Relaxed crystal structures

HgCdAsI (Pmma), relaxed in r2SCAN+rVV10:
{"group": "Pmma", "cell": {"a": 11.127, "b": 4.707, "c": 10.071}, "sites": [["Hg", "2a", 0, 0, 0], ["Hg", "2e", 0.25, 0, 0.2547], ["Cd", "4j", 0.0688, 0.5, 0.7184], ["As", "4i", 0.0252, 0, 0.2486], ["I", "2f", 0.25, 0.5, 0.512], ["I", "2f", 0.25, 0.5, 0.9432]]}

HgCdSbBr (Pmma), relaxed in r2SCAN+rVV10:
{"group": "Pmma", "cell": {"a": 11.458, "b": 5.018, "c": 9.508}, "sites": [["Hg", "2a", 0, 0, 0], ["Hg", "2e", 0.25, 0, 0.284], ["Cd", "4j", 0.0848, 0.5, 0.7139], ["Sb", "4i", 0.0164, 0, 0.2831], ["Br", "2f", 0.25, 0.5, 0.5073], ["Br", "2f", 0.25, 0.5, 0.9277]]}

HgCdAsBr (Pmma), relaxed in vdW-DF3-opt2:
{"group": "Pmma", "cell": {"a": 11.01, "b": 4.741, "c": 9.538}, "sites": [["Hg", "2a", 0, 0, 0], ["Hg", "2e", 0.25, 0, 0.2693], ["Cd", "4j", 0.0757, 0.5, 0.7137], ["As", "4i", 0.0211, 0, 0.265], ["Br", "2f", 0.25, 0.5, 0.5102], ["Br", "2f", 0.25, 0.5, 0.9294]]}

HgCdAsCl (Pmma), relaxed in r2SCAN+rVV10:
{"group": "Pmma", "cell": {"a": 10.8, "b": 4.719, "c": 9.086}, "sites": [["Hg", "2a", 0, 0, 0], ["Hg", "2e", 0.25, 0, 0.2781], ["Cd", "4j", 0.0786, 0.5, 0.71], ["As", "4i", 0.0192, 0, 0.2758], ["Cl", "2f", 0.25, 0.5, 0.511], ["Cl", "2f", 0.25, 0.5, 0.919]]}

CdCl2 (I-42d), relaxed in r2SCAN+rVV10:
{"group": "I-42d", "cell": {"a": 5.356, "c": 11.77}, "sites": [["Cd", "4a", 0, 0, 0], ["Cl", "8d", 0.2764, 0.25, 0.125]]}

CdI2 (I-42d), relaxed in r2SCAN+rVV10:
{"group": "I-42d", "cell": {"a": 6.287, "c": 12.309}, "sites": [["Cd", "4a", 0, 0, 0], ["I", "8d", 0.2767, 0.25, 0.125]]}

HgCdPI (Pmma), relaxed in r2SCAN+rVV10:
{"group": "Pmma", "cell": {"a": 10.874, "b": 4.554, "c": 10.085}, "sites": [["Hg", "2a", 0, 0, 0], ["Hg", "2e", 0.25, 0, 0.2485], ["Cd", "4j", 0.0608, 0.5, 0.7175], ["P", "4i", 0.0288, 0, 0.2387], ["I", "2f", 0.25, 0.5, 0.5144], ["I", "2f", 0.25, 0.5, 0.9425]]}

HgCdSbCl (Pmma), relaxed in r2SCAN+rVV10:
{"group": "Pmma", "cell": {"a": 11.318, "b": 5.012, "c": 9.334}, "sites": [["Hg", "2a", 0, 0, 0], ["Hg", "2e", 0.25, 0, 0.296], ["Cd", "4j", 0.0882, 0.5, 0.7049], ["Sb", "4i", 0.0139, 0, 0.2887], ["Cl", "2f", 0.25, 0.5, 0.5069], ["Cl", "2f", 0.25, 0.5, 0.906]]}
